Relaxed point defects in B2AsP (P-4m2)

Each is one defect in a periodic cell, named by the atoms that it adds and removes. Nearby atoms may have rearranged, and its site needn't be the most stable one. Unless it was free, the lattice is the bulk crystal's, which may come from another functional.

One interstitial As atom (As18B34P17, charge +1), loosely relaxed in r2SCAN:
69
Lattice="-3.2931 0 -9.3224 -9.8794 -3.2931 0 -6.5863 6.5863 4.6612" pbc="T T T"
B -13.529 -1.578 -8.279
B -9.611 -1.732 -8.189
As -12.078 -0.962 -7.16
P -8.06 -1.63 -7.04
P -8.289 1.664 -7.012
P -5.108 1.679 -7.034
P -10.582 -2.212 -6.595
B -14.873 0.024 -5.919
B -8.227 0.013 -5.932
B -4.947 0.026 -5.94
B -8.241 3.292 -5.883
B -11.546 3.443 -5.905
B -11.607 0.403 -5.82
As -9.899 0.004 -4.725
As -6.586 0.004 -4.693
As -3.283 0.021 -4.726
As -16.437 3.248 -4.729
As -9.89 3.318 -4.686
As -6.605 3.276 -4.673
As -13.177 3.352 -4.696
As -13.256 0.079 -4.649
B -13.16 -1.621 -3.489
B -9.899 -1.634 -3.455
B -6.594 -1.637 -3.464
B -16.456 1.621 -3.461
B -9.885 1.65 -3.467
B -6.589 1.635 -3.454
B -13.205 1.726 -3.451
B -13.064 4.981 -3.469
B -9.844 4.95 -3.439
P -11.539 -1.599 -2.37
P -8.24 -1.649 -2.358
P -8.241 1.597 -2.358
P -11.55 1.695 -2.39
P -4.944 1.651 -2.362
P -8.203 4.785 -2.362
P -11.474 4.966 -2.37
P -14.83 1.667 -2.35
B -11.604 0.068 -1.312
B -1.657 0.065 -1.255
B -8.239 3.203 -1.251
B -11.526 3.326 -1.265
B -4.958 3.308 -1.257
B -8.259 -0.036 -1.247
B -4.954 0.014 -1.244
B -14.787 3.301 -1.24
B -18.044 2.938 -1.148
As -9.972 0.096 -0.13
As -9.891 -3.276 -0.02
As -13.212 0.028 -0.036
As -6.622 -0.004 0.009
As -3.306 0.033 -0.03
As -13.153 3.302 -0.022
As -9.894 3.33 -0.046
As -6.595 3.28 -0.022
As -16.39 3.209 0.105
B -13.189 1.661 1.209
B -9.915 1.71 1.184
B -6.631 1.669 1.23
B -3.409 1.676 1.189
B -9.895 4.983 1.191
B -6.565 4.881 1.283
P -14.809 1.631 2.349
P -11.54 1.663 2.289
P -8.279 1.882 2.301
P -11.539 4.958 2.297
P -8.248 5.021 2.31
B -14.826 3.31 3.423
B -11.515 3.3 3.382

One interstitial As atom (As18B34P17, charge +3), loosely relaxed in r2SCAN:
69
Lattice="-3.2931 0 -9.3224 -9.8794 -3.2931 0 -6.5863 6.5863 4.6612" pbc="T T T"
B -13.284 -1.649 -8.212
B -9.768 -1.649 -8.214
As -11.522 -1.678 -7.182
P -8.205 -1.647 -7.041
P -4.971 1.642 -7.047
P -8.229 1.661 -7.042
B -14.882 0.003 -5.966
B -8.183 0.011 -5.959
B -4.978 -0.008 -5.953
B -11.524 0.082 -5.871
B -11.53 3.3 -5.903
B -8.24 3.292 -5.919
P -11.521 -1.557 -4.704
As -3.388 -0.116 -4.693
As -6.578 -0.002 -4.688
As -13.32 0.124 -4.68
As -9.739 0.132 -4.676
As -16.448 3.271 -4.719
As -13.183 3.312 -4.704
As -9.876 3.307 -4.693
As -6.605 3.293 -4.694
B -6.577 -1.651 -3.472
B -9.855 -1.648 -3.452
B -16.463 1.649 -3.468
B -3.328 1.644 -3.457
B -6.593 1.651 -3.472
B -13.16 4.945 -3.475
B -9.875 4.942 -3.455
B -13.181 1.708 -3.43
B -9.871 1.708 -3.418
P -14.83 1.652 -2.359
P -11.529 1.659 -2.356
P -4.973 1.656 -2.352
P -11.525 4.929 -2.376
P -8.228 4.887 -2.378
P -8.189 -1.648 -2.342
P -8.219 1.648 -2.349
P -11.53 -1.648 -2.247
B -8.228 -0.004 -1.255
B -4.928 0 -1.272
B -14.78 3.298 -1.278
B -11.522 3.299 -1.254
B -4.938 3.3 -1.254
B -11.538 0.038 -1.24
B -1.658 -0.039 -1.239
B -18.111 3.204 -1.218
B -8.226 3.284 -1.245
As -9.882 0.011 -0.052
As -6.563 0.014 -0.058
As -13.182 0.01 -0.029
As -3.304 0.001 -0.032
As -16.366 3.185 -0.024
As -13.158 3.292 -0.031
As -9.877 3.273 -0.038
As -6.583 3.277 -0.026
B -9.884 1.634 1.196
B -6.582 1.636 1.199
B -13.182 1.653 1.189
B -3.311 1.654 1.181
B -9.891 4.884 1.227
B -6.577 4.89 1.236
P -14.807 1.639 2.31
P -11.534 1.652 2.273
P -8.232 1.693 2.28
P -11.531 4.926 2.304
P -8.237 4.927 2.303
B -14.819 3.288 3.405
B -11.525 3.278 3.39
As -6.593 6.565 4.613

One interstitial As atom (As18B34P17, charge -1), loosely relaxed in r2SCAN:
69
Lattice="-3.2931 0 -9.3224 -9.8794 -3.2931 0 -6.5863 6.5863 4.6612" pbc="T T T"
B -13.492 -1.543 -8.304
B -9.601 -1.78 -8.238
P -5.101 1.664 -7.061
P -8.08 -1.665 -7.034
P -8.299 1.636 -7.001
P -10.57 -2.119 -6.683
As -12.414 -1.203 -6.711
B -14.864 0.016 -5.905
B -8.239 -0.016 -5.928
B -4.934 0.017 -5.939
B -8.238 3.263 -5.862
B -11.539 3.394 -5.9
B -11.673 0.389 -5.771
As -3.229 0.051 -4.76
As -9.932 -0.033 -4.738
As -6.582 -0.017 -4.694
As -16.406 3.213 -4.749
As -13.172 3.329 -4.679
As -9.888 3.296 -4.665
As -6.595 3.252 -4.663
As -13.266 0.139 -4.561
B -6.584 -1.654 -3.454
B -13.164 -1.614 -3.461
B -16.442 1.602 -3.454
B -9.886 1.62 -3.454
B -13.062 4.961 -3.452
B -9.9 -1.658 -3.445
B -6.583 1.612 -3.442
B -13.233 1.752 -3.371
B -9.825 4.945 -3.425
P -8.235 -1.667 -2.351
P -11.55 1.689 -2.367
P -11.462 4.952 -2.358
P -11.536 -1.609 -2.35
P -8.237 1.579 -2.345
P -4.935 1.628 -2.345
P -14.839 1.671 -2.303
P -8.176 4.794 -2.345
B -11.58 0.064 -1.294
B -8.244 -0.054 -1.235
B -4.958 -0.008 -1.225
B -1.649 0.045 -1.237
B -8.224 3.197 -1.24
B -14.796 3.287 -1.194
B -11.506 3.316 -1.247
B -4.958 3.289 -1.235
B -17.92 2.952 -1.144
As -9.947 0.069 -0.11
As -9.874 -3.267 -0.001
As -6.614 -0.057 0.026
As -13.202 0.009 -0.025
As -3.303 0.016 -0.011
As -13.141 3.284 -0.009
As -9.876 3.326 -0.027
As -6.593 3.254 0.011
As -16.378 3.177 0.129
B -13.181 1.639 1.224
B -6.642 1.621 1.243
B -9.904 1.683 1.179
B -3.425 1.662 1.204
B -9.873 4.989 1.197
B -6.549 4.863 1.32
P -11.521 1.641 2.286
P -8.281 1.801 2.313
P -11.519 4.94 2.299
P -8.243 4.997 2.33
P -14.801 1.602 2.371
B -14.814 3.286 3.431
B -11.497 3.272 3.365

One interstitial As atom (As18B34P17, charge -3), loosely relaxed in r2SCAN:
69
Lattice="-3.2931 0 -9.3224 -9.8794 -3.2931 0 -6.5863 6.5863 4.6612" pbc="T T T"
As -12.102 -2.694 -9.018
As -4.167 -0.321 -8.997
B -9.869 -1.631 -8.082
B -13.066 -1.245 -7.85
P -8.234 -1.657 -6.984
P -4.88 1.64 -7.027
P -11.498 1.666 -6.983
P -8.209 1.654 -6.994
P -11.459 -1.475 -6.852
B -14.782 -0.001 -5.897
B -8.205 0.004 -5.878
B -4.902 -0.011 -5.913
B -11.473 3.29 -5.899
B -8.202 3.303 -5.868
B -11.45 0.091 -5.777
As -6.531 0.026 -4.694
As -3.269 0.03 -4.682
As -9.848 3.208 -4.668
As -16.23 3.288 -4.734
As -13.095 3.281 -4.668
As -6.55 3.327 -4.672
As -13.148 0.024 -4.648
As -9.809 0.001 -4.591
B -6.541 -1.623 -3.502
B -16.437 1.678 -3.457
B -6.562 1.676 -3.455
B -9.844 -1.671 -3.405
B -13.149 -1.627 -3.423
B -13.158 1.645 -3.407
B -9.833 1.61 -3.392
B -9.987 4.71 -3.361
B -13.199 4.906 -3.424
P -8.149 -1.622 -2.392
P -8.243 5.035 -2.411
P -11.496 -1.677 -2.314
P -11.507 1.608 -2.31
P -14.807 1.657 -2.328
P -8.197 1.682 -2.331
P -4.928 1.654 -2.339
P -11.576 4.828 -2.26
B -1.838 -0.093 -1.365
B -5.032 -0.008 -1.26
B -8.208 3.358 -1.254
B -11.503 -0.042 -1.214
B -8.234 0.009 -1.244
B -11.57 3.217 -1.176
B -14.82 3.284 -1.219
B -4.927 3.297 -1.226
B -18.1 3.361 -1.239
As -13.155 -0.01 -0.01
As -6.622 -0.004 -0.002
As -3.437 -0.017 -0.038
As -9.852 0.106 0.001
As -16.459 3.296 -0.003
As -13.184 3.257 0.027
As -9.879 3.326 -0.038
As -6.579 3.314 -0.007
B -3.285 1.637 1.205
B -9.849 1.717 1.211
B -6.571 1.658 1.223
B -9.883 4.952 1.155
B -6.569 4.956 1.231
B -13.17 1.623 1.25
P -11.476 1.643 2.31
P -14.788 1.656 2.347
P -11.504 4.936 2.274
P -8.257 4.901 2.259
B -14.515 3.337 3.256
B -11.372 3.28 3.365

One interstitial As atom (As18B34P17, charge +2, atomic moments summing to 0.5 μB), loosely relaxed in r2SCAN:
69
Lattice="-3.2931 0 -9.3224 -9.8794 -3.2931 0 -6.5863 6.5863 4.6612" pbc="T T T"
B -13.256 -1.658 -8.206
B -9.791 -1.662 -8.203
As -11.52 -1.699 -7.119
P -4.962 1.628 -7.058
P -8.22 1.66 -7.05
P -8.208 -1.662 -7.045
B -14.908 -0.001 -5.995
B -8.154 0.004 -5.982
B -11.516 0.054 -5.957
B -4.952 -0.018 -5.947
B -11.532 3.301 -5.917
B -8.245 3.292 -5.927
As -3.335 -0.094 -4.712
As -6.56 -0.009 -4.7
As -9.691 0.141 -4.692
As -13.369 0.155 -4.705
As -16.448 3.267 -4.716
As -13.182 3.313 -4.714
As -9.882 3.31 -4.703
As -6.613 3.289 -4.701
P -11.554 -1.171 -4.389
B -6.572 -1.656 -3.479
B -16.467 1.64 -3.47
B -6.596 1.644 -3.479
B -3.371 1.577 -3.452
B -13.165 4.937 -3.475
B -9.869 4.933 -3.458
B -9.812 -1.698 -3.448
B -13.198 1.707 -3.437
B -9.86 1.702 -3.433
P -11.528 1.635 -2.377
P -8.216 1.648 -2.351
P -14.837 1.655 -2.354
P -11.521 4.92 -2.381
P -8.226 4.892 -2.369
P -8.179 -1.655 -2.339
P -4.984 1.651 -2.347
P -11.52 -1.671 -2.201
B -8.223 -0.006 -1.257
B -4.937 -0.008 -1.27
B -14.805 3.291 -1.263
B -11.524 3.283 -1.266
B -4.943 3.297 -1.255
B -1.654 -0.064 -1.22
B -11.533 0.029 -1.233
B -18.106 3.203 -1.227
B -8.221 3.277 -1.247
As -13.182 0.01 -0.034
As -9.875 0 -0.048
As -6.568 -0.003 -0.05
As -3.31 -0.011 -0.031
As -16.421 3.219 -0.036
As -13.166 3.288 -0.045
As -9.879 3.269 -0.045
As -6.583 3.279 -0.023
B -9.885 1.631 1.186
B -6.577 1.634 1.192
B -13.186 1.655 1.18
B -3.305 1.65 1.172
B -9.892 4.894 1.205
B -6.576 4.907 1.217
P -14.814 1.64 2.299
P -11.54 1.655 2.258
P -8.232 1.691 2.276
P -11.526 4.924 2.293
P -8.237 4.924 2.29
B -14.814 3.279 3.407
B -11.529 3.276 3.384
As -6.585 6.558 4.621

One interstitial B atom (As17B35P17, charge +2, atomic moments summing to 0.6 μB), loosely relaxed in r2SCAN:
69
Lattice="-3.2931 0 -9.3224 -9.8794 -3.2931 0 -6.5863 6.5863 4.6612" pbc="T T T"
B -13.164 -1.71 -8.059
B -9.822 -1.638 -8.131
B -2.731 0.009 -7.356
P -11.419 -1.58 -7.016
P -8.2 -1.643 -7.007
P -8.221 1.649 -7.006
P -4.967 1.641 -6.975
B -14.805 0.003 -5.895
B -11.522 0.031 -5.865
B -8.222 0.005 -5.9
B -4.965 0 -5.869
B -11.507 3.308 -5.88
B -8.212 3.304 -5.904
As -13.168 -0.002 -4.666
As -9.861 0.014 -4.678
As -6.596 0.002 -4.656
As -16.433 3.291 -4.684
As -13.153 3.289 -4.669
As -9.848 3.307 -4.677
As -6.569 3.282 -4.681
As -3.321 -0.006 -4.637
B -6.568 -1.65 -3.452
B -9.874 -1.641 -3.459
B -16.406 1.641 -3.467
B -13.158 4.938 -3.452
B -13.143 1.643 -3.443
B -6.575 1.648 -3.439
B -9.863 1.669 -3.436
B -3.284 1.654 -3.435
B -9.87 5 -3.4
P -11.512 -1.642 -2.352
P -8.207 -1.646 -2.365
P -8.132 4.874 -2.356
P -14.781 1.641 -2.345
P -11.502 1.642 -2.338
P -8.217 1.642 -2.341
P -4.929 1.649 -2.339
P -11.545 4.938 -2.317
B -1.69 0 -1.262
B -18.146 3.295 -1.253
B -14.798 3.293 -1.254
B -11.505 -0.016 -1.226
B -8.21 -0.017 -1.237
B -4.924 0.001 -1.241
B -11.517 3.282 -1.234
B -8.229 3.263 -1.205
B -4.922 3.294 -1.235
As -13.154 -0.002 -0.015
As -9.846 -0.019 -0.012
As -6.562 0.011 -0.025
As -3.294 0.001 -0.005
As -16.437 3.298 -0.034
As -13.16 3.289 -0.016
As -9.878 3.279 -0.006
As -6.564 3.293 -0.01
B -13.146 1.643 1.202
B -9.862 1.627 1.229
B -6.575 1.648 1.217
B -3.29 1.653 1.213
B -9.873 4.92 1.224
B -6.582 4.946 1.203
P -14.793 1.643 2.289
P -11.51 1.64 2.316
P -8.211 1.652 2.324
P -11.516 4.936 2.32
P -8.222 4.932 2.311
B -14.758 3.289 3.38
B -11.498 3.288 3.42
As -16.436 3.283 4.506

P in place of one B atom (As17B33P18, charge +2), loosely relaxed in r2SCAN:
68
Lattice="-3.2931 0 -9.3224 -9.8794 -3.2931 0 -6.5863 6.5863 4.6612" pbc="T T T"
P -13.174 -1.645 -8.114
B -9.841 -1.643 -8.108
P -8.21 -1.648 -6.989
P -8.252 1.646 -6.991
P -11.377 -1.645 -6.889
P -5.088 1.647 -6.894
B -14.829 0.03 -5.865
B -11.521 0.028 -5.861
B -8.233 0.001 -5.887
B -4.952 -0.024 -5.861
B -11.535 3.295 -5.886
B -8.235 3.294 -5.886
As -13.176 0.002 -4.656
As -9.866 0.003 -4.651
As -3.296 0.007 -4.655
As -16.459 3.289 -4.66
As -13.177 3.295 -4.668
As -9.884 3.273 -4.669
As -6.599 3.303 -4.653
As -6.601 -0.005 -4.647
B -6.587 -1.652 -3.431
B -9.879 -1.648 -3.436
B -9.879 1.648 -3.429
B -16.464 1.654 -3.43
B -13.183 1.656 -3.443
B -6.579 1.654 -3.438
B -3.299 1.652 -3.434
B -13.168 4.939 -3.44
B -9.88 4.907 -3.415
P -11.538 1.66 -2.351
P -11.526 -1.647 -2.347
P -8.233 -1.649 -2.34
P -14.818 1.648 -2.333
P -8.22 1.663 -2.346
P -4.938 1.65 -2.332
P -11.533 4.934 -2.333
P -8.223 4.938 -2.332
B -11.563 0.006 -1.255
B -8.2 0.007 -1.25
B -1.685 -0.005 -1.255
B -4.944 0.003 -1.23
B -18.105 3.271 -1.198
B -14.815 3.291 -1.225
B -11.533 3.294 -1.225
B -8.231 3.298 -1.224
B -4.944 3.295 -1.228
As -9.883 0.164 -0.117
As -13.182 0.006 -0.005
As -6.58 0.01 0.001
As -3.304 -0.007 -0.003
As -16.448 3.284 0.011
As -13.173 3.293 -0.003
As -9.882 3.317 -0.012
As -6.587 3.295 -0.006
B -13.17 1.648 1.218
B -3.334 1.648 1.209
B -9.883 1.687 1.244
B -6.594 1.654 1.223
B -9.892 4.947 1.224
B -6.587 4.933 1.227
P -14.81 1.632 2.313
P -11.535 1.656 2.326
P -8.228 1.653 2.327
P -11.53 4.942 2.329
P -8.243 4.926 2.31
B -14.789 3.286 3.412
B -11.527 3.3 3.435
As -6.591 6.426 4.545

P in place of one B atom (As17B33P18, charge +1, atomic moments summing to 0.4 μB), loosely relaxed in r2SCAN:
68
Lattice="-3.2931 0 -9.3224 -9.8794 -3.2931 0 -6.5863 6.5863 4.6612" pbc="T T T"
B -9.777 -1.641 -8.107
P -13.177 -1.664 -8.031
P -8.17 -1.65 -6.996
P -8.293 1.644 -6.994
P -11.261 -1.639 -6.887
P -5.198 1.657 -6.898
B -14.855 0.022 -5.872
B -11.502 0.02 -5.869
B -8.234 -0.002 -5.888
B -4.971 -0.01 -5.873
B -11.537 3.296 -5.894
B -8.243 3.292 -5.883
As -13.177 -0.008 -4.682
As -3.295 0.021 -4.686
As -16.449 3.295 -4.664
As -13.174 3.292 -4.673
As -9.887 3.273 -4.664
As -9.865 0.004 -4.648
As -6.603 -0.005 -4.646
As -6.606 3.306 -4.647
B -13.18 1.645 -3.454
B -6.594 -1.652 -3.431
B -9.878 -1.649 -3.434
B -9.874 1.644 -3.42
B -16.462 1.658 -3.43
B -6.582 1.654 -3.435
B -3.296 1.654 -3.442
B -13.139 4.937 -3.444
B -9.868 4.917 -3.421
P -8.234 -1.65 -2.335
P -11.526 -1.647 -2.346
P -14.814 1.647 -2.34
P -11.536 1.651 -2.349
P -8.221 1.66 -2.336
P -4.937 1.652 -2.338
P -11.516 4.943 -2.34
P -8.219 4.949 -2.332
B -1.678 -0.001 -1.25
B -11.557 -0.001 -1.245
B -8.209 0 -1.236
B -4.943 0.006 -1.233
B -18.082 3.285 -1.204
B -14.804 3.289 -1.23
B -11.53 3.295 -1.233
B -8.232 3.303 -1.224
B -4.947 3.298 -1.231
As -9.887 0.118 -0.085
As -13.19 0.001 -0.007
As -6.577 0.006 0.001
As -3.305 -0.003 -0.004
As -16.44 3.282 0.011
As -13.168 3.292 -0.005
As -9.885 3.315 -0.012
As -6.589 3.297 -0.004
B -13.176 1.645 1.217
B -3.399 1.65 1.212
B -9.898 1.677 1.241
B -6.624 1.653 1.224
B -6.583 4.936 1.232
B -9.893 4.959 1.207
P -14.811 1.634 2.321
P -11.54 1.649 2.324
P -8.248 1.65 2.324
P -11.53 4.946 2.321
P -8.249 4.934 2.308
B -14.792 3.288 3.419
B -11.523 3.299 3.425
As -6.586 6.455 4.557

As in place of one B atom (As18B33P17, charge +2), loosely relaxed in r2SCAN:
68
Lattice="-3.2931 0 -9.3224 -9.8794 -3.2931 0 -6.5863 6.5863 4.6612" pbc="T T T"
As -13.17 -1.643 -8.125
B -9.822 -1.642 -8.102
P -8.196 -1.649 -6.987
P -8.264 1.645 -6.99
P -11.323 -1.645 -6.854
P -5.141 1.648 -6.861
B -14.84 0.035 -5.857
B -11.512 0.031 -5.85
B -8.233 0 -5.883
B -4.962 -0.026 -5.852
B -11.539 3.293 -5.888
B -8.235 3.292 -5.885
As -13.177 0.001 -4.657
As -3.297 0.012 -4.656
As -16.46 3.291 -4.658
As -13.18 3.295 -4.67
As -9.885 3.263 -4.668
As -9.863 0.004 -4.641
As -6.606 -0.01 -4.637
As -6.603 3.311 -4.645
B -9.877 -1.651 -3.432
B -6.59 -1.655 -3.427
B -9.877 1.646 -3.425
B -16.466 1.658 -3.425
B -13.187 1.658 -3.449
B -6.576 1.658 -3.439
B -3.298 1.654 -3.433
B -13.162 4.938 -3.441
B -9.879 4.897 -3.417
P -11.545 1.664 -2.359
P -8.233 -1.651 -2.338
P -11.525 -1.648 -2.348
P -14.818 1.648 -2.332
P -8.213 1.669 -2.35
P -4.938 1.651 -2.332
P -11.532 4.936 -2.335
P -8.222 4.943 -2.33
B -11.568 0.013 -1.267
B -8.193 0.014 -1.26
B -1.69 -0.014 -1.266
B -4.944 0.003 -1.228
B -18.094 3.27 -1.186
B -14.812 3.29 -1.224
B -11.533 3.296 -1.228
B -8.23 3.303 -1.223
B -4.944 3.295 -1.228
As -9.882 0.216 -0.157
As -13.181 0.003 -0.008
As -6.58 0.01 0.003
As -3.302 -0.007 -0.002
As -16.44 3.278 0.02
As -13.171 3.292 -0.003
As -9.884 3.326 -0.014
As -6.587 3.293 -0.005
B -13.167 1.643 1.213
B -3.351 1.647 1.214
B -9.885 1.699 1.241
B -6.601 1.654 1.224
B -6.584 4.928 1.23
B -9.896 4.952 1.219
P -14.803 1.624 2.306
P -11.537 1.656 2.324
P -8.231 1.652 2.326
P -11.532 4.943 2.329
P -8.25 4.922 2.302
B -14.783 3.274 3.403
B -11.529 3.301 3.434
As -6.59 6.375 4.507

As in place of one B atom (As18B33P17, charge +1, atomic moments summing to 0.5 μB), loosely relaxed in r2SCAN:
68
Lattice="-3.2931 0 -9.3224 -9.8794 -3.2931 0 -6.5863 6.5863 4.6612" pbc="T T T"
As -13.172 -1.657 -8.056
B -9.783 -1.642 -8.102
P -8.172 -1.65 -6.995
P -8.29 1.644 -6.996
P -11.216 -1.642 -6.822
P -5.238 1.656 -6.843
B -14.859 0.032 -5.859
B -11.496 0.028 -5.851
B -8.233 -0.001 -5.886
B -4.978 -0.018 -5.856
B -11.54 3.293 -5.894
B -8.239 3.291 -5.883
As -13.179 -0.005 -4.674
As -3.297 0.02 -4.676
As -16.454 3.294 -4.661
As -13.178 3.296 -4.675
As -9.886 3.267 -4.664
As -9.86 0.01 -4.636
As -6.608 -0.012 -4.635
As -6.607 3.317 -4.639
B -13.185 1.654 -3.456
B -9.877 -1.651 -3.434
B -6.597 -1.657 -3.425
B -9.87 1.646 -3.417
B -16.466 1.663 -3.421
B -6.578 1.66 -3.438
B -3.299 1.655 -3.44
B -13.141 4.938 -3.443
B -9.871 4.908 -3.425
P -11.527 -1.647 -2.351
P -11.543 1.657 -2.359
P -8.234 -1.653 -2.336
P -14.815 1.65 -2.337
P -8.212 1.668 -2.343
P -4.938 1.652 -2.336
P -11.519 4.943 -2.341
P -8.222 4.951 -2.329
B -11.565 0.009 -1.267
B -8.2 0.011 -1.254
B -1.688 -0.012 -1.268
B -4.945 0.004 -1.232
B -18.078 3.274 -1.183
B -14.805 3.289 -1.227
B -11.531 3.296 -1.235
B -8.229 3.307 -1.224
B -4.946 3.298 -1.232
As -9.888 0.18 -0.146
As -13.185 -0.002 -0.012
As -6.58 0.006 0.002
As -3.304 -0.006 -0.005
As -16.435 3.273 0.023
As -13.168 3.291 -0.006
As -9.885 3.321 -0.015
As -6.587 3.296 -0.003
B -13.17 1.638 1.21
B -3.392 1.648 1.212
B -9.896 1.687 1.234
B -6.622 1.652 1.224
B -6.579 4.929 1.237
B -9.897 4.956 1.205
P -14.801 1.626 2.313
P -11.538 1.649 2.32
P -8.246 1.649 2.323
P -11.532 4.944 2.322
P -8.255 4.927 2.3
B -14.785 3.275 3.405
B -11.525 3.298 3.425
As -6.588 6.397 4.501

B in place of one As atom (As35B73P36, charge -2), relaxed in r2SCAN:
144
Lattice="0 9.8794 -9.3224 9.8794 0 -9.3224 -9.8794 0 -9.3224" pbc="T T T"
As 0.001 6.593 -23.316
B 0.001 4.946 -22.086
B -3.3 8.234 -22.08
B 0.001 8.236 -22.083
B 3.302 8.234 -22.081
P -1.644 4.937 -20.974
P 1.645 4.936 -20.974
P -4.95 8.236 -20.971
P -1.649 8.233 -20.975
P 1.65 8.233 -20.976
P 4.951 8.237 -20.971
B -1.632 3.29 -19.871
B 1.635 3.289 -19.873
B -4.944 6.586 -19.869
B -1.645 6.584 -19.871
B 1.647 6.585 -19.872
B 4.946 6.587 -19.869
As -6.653 9.878 -18.653
As 0.002 3.227 -18.634
As -3.295 6.584 -18.644
As 0.001 6.571 -18.642
As 3.296 6.584 -18.644
B 0 1.451 -17.557
B -3.291 4.933 -17.42
B 0 4.909 -17.43
B 3.292 4.933 -17.421
B -6.59 8.244 -17.418
B -3.295 8.233 -17.418
B 0 8.227 -17.421
B 3.295 8.234 -17.419
B 6.591 8.245 -17.417
P -1.613 1.617 -16.358
P 1.613 1.618 -16.359
P -8.266 8.262 -16.359
P 8.266 8.262 -16.359
P -4.939 4.939 -16.311
P -1.642 4.93 -16.316
P 1.643 4.93 -16.317
P 4.939 4.94 -16.311
P -4.944 8.235 -16.314
P -1.646 8.231 -16.312
P 1.647 8.231 -16.313
P 4.944 8.235 -16.314
B -1.651 -0.001 -15.219
B 1.652 0 -15.221
B -4.942 3.289 -15.205
B -1.638 3.268 -15.231
B 1.64 3.268 -15.232
B 4.943 3.289 -15.205
B -8.239 6.611 -15.232
B -4.935 6.59 -15.205
B -1.643 6.58 -15.209
B 1.645 6.579 -15.21
B 4.937 6.59 -15.205
B 8.241 6.611 -15.231
As -3.292 0 -13.986
As 0.001 0 -13.995
As 3.292 0 -13.986
As -6.592 3.286 -13.975
As -3.285 3.286 -13.991
As 0.001 3.286 -13.993
As 3.286 3.286 -13.992
As 6.592 3.286 -13.974
As -6.593 6.593 -13.992
As -3.286 6.594 -13.974
As 0 6.589 -13.979
As 3.286 6.593 -13.975
As 6.594 6.593 -13.991
B -3.301 1.644 -12.757
B 0 1.641 -12.76
B 3.301 1.644 -12.758
B -6.589 4.942 -12.763
B -3.289 4.936 -12.762
B 0 4.933 -12.764
B 3.289 4.936 -12.763
B 6.59 4.943 -12.762
B -6.612 1.639 -12.736
B 6.613 1.64 -12.735
B -3.267 8.24 -12.736
B 0 8.229 -12.747
B 3.268 8.239 -12.737
P -1.649 1.647 -11.653
P 1.65 1.647 -11.653
P -4.939 4.94 -11.655
P -1.644 4.944 -11.652
P 1.644 4.944 -11.652
P 4.939 4.94 -11.655
P -8.262 1.614 -11.607
P -4.95 1.642 -11.648
P 4.951 1.643 -11.649
P 8.263 1.615 -11.605
P -1.617 8.266 -11.606
P 1.618 8.266 -11.607
B 1.634 6.59 -10.55
B -4.97 -0.001 -10.537
B -1.652 0 -10.546
B 1.653 0 -10.546
B 4.972 0 -10.537
B -4.945 3.292 -10.547
B -1.646 3.295 -10.549
B 1.646 3.295 -10.549
B 4.947 3.293 -10.547
B -1.634 6.59 -10.55
B -8.431 -0.001 -10.409
B 8.432 0 -10.409
As -3.31 0 -9.323
As 0.001 0 -9.321
As 3.311 0.001 -9.324
As 6.653 0 -9.33
As -6.595 3.284 -9.321
As -3.296 3.295 -9.321
As 0 3.31 -9.32
As 3.296 3.296 -9.322
As 6.596 3.284 -9.321
As -3.285 6.595 -9.321
As 3.284 6.594 -9.323
As 0 6.652 -9.313
B 0.001 8.428 -8.236
B -6.591 1.633 -8.095
B -3.295 1.645 -8.095
B 3.296 1.646 -8.096
B 6.592 1.633 -8.094
B 0 1.652 -8.099
B -3.293 4.945 -8.098
B 3.293 4.945 -8.098
B 0 4.97 -8.108
P -4.944 1.644 -6.992
P -1.646 1.65 -6.99
P 4.944 1.644 -6.991
P 1.647 1.65 -6.991
P 1.643 4.95 -6.995
P -1.643 4.95 -6.995
B -4.932 -0.001 -5.881
B -1.641 0.001 -5.883
B 1.642 0.001 -5.885
B 4.933 0 -5.881
B -1.645 3.301 -5.887
B 1.645 3.301 -5.887
As -3.286 0.001 -4.65
As 3.286 0 -4.65
As 0 3.293 -4.658
As 0.001 0.002 -4.648
B 0 1.653 -3.424
B 0 -0.001 -0.001
